Relaxed point defects in Nb3AlC2 (P63/mmc)

Each is one defect in a periodic cell, named by the atoms that it adds and removes. Nearby atoms may have rearranged, and its site needn't be the most stable one. Unless it was free, the lattice is the bulk crystal's, which may come from another functional.

Zn in place of one Al atom (Al17C36Nb54Zn), relaxed in r2SCAN:
108
Lattice="-4.6688 -8.0865 0 -9.3375 0 0 0 0 -19.2218" pbc="T T T"
Nb -14.003 -8.085 -19.219
Nb -10.891 -8.085 -19.217
Nb -7.778 -8.085 -19.217
Nb -12.447 -5.389 -19.217
Nb -9.334 -5.389 -19.219
Nb -6.222 -5.389 -19.217
Nb -10.89 -2.693 -19.218
Nb -7.778 -2.693 -19.218
Nb -4.665 -2.694 -19.213
C -12.446 -7.186 -17.893
C -9.334 -7.187 -17.895
C -6.223 -7.186 -17.893
C -10.891 -4.49 -17.895
C -7.777 -4.49 -17.895
C -4.666 -4.494 -17.891
C -9.334 -1.796 -17.894
C -6.224 -1.794 -17.891
C -3.107 -1.794 -17.891
Nb -10.89 -6.287 -16.658
Nb -7.779 -6.288 -16.658
Nb -4.666 -6.287 -16.663
Nb -9.334 -3.593 -16.658
Nb -6.223 -3.593 -16.656
Nb -3.108 -3.593 -16.656
Nb -7.777 -0.897 -16.663
Nb -4.665 -0.895 -16.656
Nb -1.554 -0.897 -16.663
Al -9.335 -5.39 -14.415
Al -6.209 -5.409 -14.415
Al -3.124 -5.408 -14.416
Al -7.789 -2.673 -14.416
Al -4.667 -2.695 -14.416
Al -1.544 -2.672 -14.415
Al -6.246 -0.001 -14.416
Al -3.086 -0.001 -14.416
Zn 0.001 0 -14.416
Nb -10.892 -6.289 -12.173
Nb -7.78 -6.289 -12.173
Nb -4.667 -6.288 -12.168
Nb -9.336 -3.594 -12.173
Nb -6.225 -3.594 -12.175
Nb -3.11 -3.594 -12.175
Nb -7.779 -0.898 -12.168
Nb -4.667 -0.897 -12.175
Nb -1.556 -0.898 -12.168
C -12.448 -7.187 -10.938
C -9.336 -7.188 -10.936
C -6.225 -7.187 -10.938
C -10.893 -4.491 -10.936
C -7.779 -4.491 -10.936
C -4.667 -4.495 -10.941
C -9.336 -1.797 -10.937
C -6.226 -1.795 -10.94
C -3.108 -1.795 -10.94
Nb -7.78 -8.086 -9.614
Nb -12.449 -5.391 -9.614
Nb -9.336 -5.39 -9.612
Nb -6.223 -5.39 -9.614
Nb -10.892 -2.695 -9.614
Nb -7.78 -2.695 -9.614
Nb -4.667 -2.695 -9.618
Nb -9.336 0.001 -9.612
Nb -6.224 0.001 -9.614
C -10.892 -6.289 -8.287
C -7.78 -6.289 -8.287
C -4.667 -6.289 -8.287
C -9.336 -3.594 -8.287
C -6.223 -3.593 -8.287
C -3.112 -3.593 -8.287
C -7.78 -0.898 -8.287
C -4.667 -0.899 -8.287
C -1.555 -0.898 -8.287
Nb -12.449 -7.187 -7.046
Nb -9.336 -7.187 -7.047
Nb -6.223 -7.187 -7.046
Nb -10.892 -4.492 -7.047
Nb -7.78 -4.492 -7.047
Nb -4.667 -4.492 -7.047
Nb -9.336 -1.796 -7.046
Nb -6.223 -1.796 -7.047
Nb -3.111 -1.796 -7.047
Al -14.004 -8.085 -4.805
Al -10.891 -8.086 -4.805
Al -7.78 -8.086 -4.805
Al -12.448 -5.389 -4.805
Al -9.335 -5.39 -4.805
Al -6.223 -5.389 -4.805
Al -10.892 -2.695 -4.805
Al -7.778 -2.695 -4.805
Al -4.667 -2.694 -4.805
Nb -12.447 -7.186 -2.563
Nb -9.334 -7.186 -2.563
Nb -6.222 -7.186 -2.563
Nb -10.891 -4.491 -2.563
Nb -7.778 -4.491 -2.562
Nb -4.666 -4.49 -2.562
Nb -9.334 -1.795 -2.563
Nb -6.222 -1.795 -2.562
Nb -3.11 -1.795 -2.562
C -10.89 -6.287 -1.323
C -7.778 -6.288 -1.323
C -4.666 -6.288 -1.322
C -9.334 -3.592 -1.323
C -6.221 -3.592 -1.322
C -3.11 -3.592 -1.322
C -7.778 -0.897 -1.322
C -4.666 -0.898 -1.322
C -1.553 -0.897 -1.322
